Relaxed structures: InAs0.5625P0.4375/In0.6875Ga0.3125P on InP(001)

Each layer is strained to the substrate's lattice, and an alloy is one quasirandom cell.

A superlattice of the two layers (As15Ga6In42P33), relaxed in r2SCAN:
96
Lattice="8.3226 0 0 0 8.3226 0 0 0 35.1434" pbc="T T T"
In 0.011 4.165 0.719
In 4.189 0.002 0.815
In 4.151 4.153 0.756
In 8.294 8.313 0.816
As 2.074 4.167 2.32
As 6.25 4.167 2.285
As 2.083 8.315 2.346
P 6.239 8.311 2.308
In 6.244 2.041 3.793
In 6.212 6.275 3.826
In 2.077 2.085 3.88
In 2.119 6.236 3.909
As 4.191 2.077 5.394
As 8.291 2.075 5.401
P 4.194 6.246 5.372
As 8.298 6.246 5.393
In 4.214 4.213 6.895
In 4.208 8.271 6.905
In 8.27 4.163 6.953
In 8.276 8.319 6.964
As 2.098 4.179 8.432
P 6.224 4.178 8.442
As 2.097 8.306 8.441
P 6.224 8.307 8.45
In 6.2 2.086 9.887
In 6.241 6.237 9.935
In 2.126 2.081 9.975
In 2.078 6.242 10.023
P 4.192 2.081 11.438
P 4.188 6.244 11.434
P 8.294 6.236 11.447
As 8.297 2.09 11.455
In 4.179 4.165 12.891
In 4.213 8.321 12.898
In 8.309 4.214 12.983
In 8.267 8.273 12.956
As 2.099 8.304 14.418
P 6.219 8.303 14.448
As 2.121 4.188 14.49
As 6.204 4.184 14.522
In 6.216 2.009 15.964
In 2.106 2.052 15.982
In 6.165 6.32 16.03
In 2.16 6.282 16.052
As 8.319 2.056 17.489
As 8.319 6.269 17.498
As 4.165 1.962 17.578
P 4.168 6.368 17.612
In 4.166 4.195 18.963
In 8.319 4.159 19.005
Ga 4.158 8.292 19.026
In 0.008 0.003 19.084
P 6.115 0.006 20.404
P 2.094 4.162 20.427
P 6.23 4.152 20.426
P 2.212 8.319 20.422
In 2.134 2.092 21.894
In 6.19 2.087 21.896
In 2.127 6.229 21.893
In 6.201 6.234 21.854
P 0.001 2.075 23.293
P 8.306 6.249 23.261
P 4.161 2.192 23.437
P 4.186 6.135 23.389
In 8.299 4.18 24.742
In 4.182 8.304 24.742
In 8.297 8.306 24.731
Ga 4.182 4.187 24.764
P 2.188 4.263 26.08
P 2.077 8.223 26.136
P 6.24 0.002 26.22
P 6.131 4.161 26.164
In 2.116 2.087 27.44
Ga 2.119 6.24 27.425
Ga 6.207 6.242 27.439
Ga 6.2 2.081 27.455
P 0.003 6.214 28.622
P 8.218 2.105 28.708
P 4.163 6.329 28.749
P 4.259 1.988 28.833
Ga 4.187 8.3 30.13
In 8.302 8.297 30.091
In 4.179 4.18 30.163
In 8.303 4.184 30.151
P 2.176 8.321 31.441
P 6.15 8.296 31.492
P 2.076 4.158 31.584
P 6.245 4.175 31.621
In 2.096 2.035 32.985
In 6.229 2.042 32.991
In 2.103 6.282 32.98
In 6.222 6.271 33.028
P 0.002 2.04 34.443
P 0.012 6.278 34.439
P 4.161 2.057 34.466
P 4.15 6.258 34.483
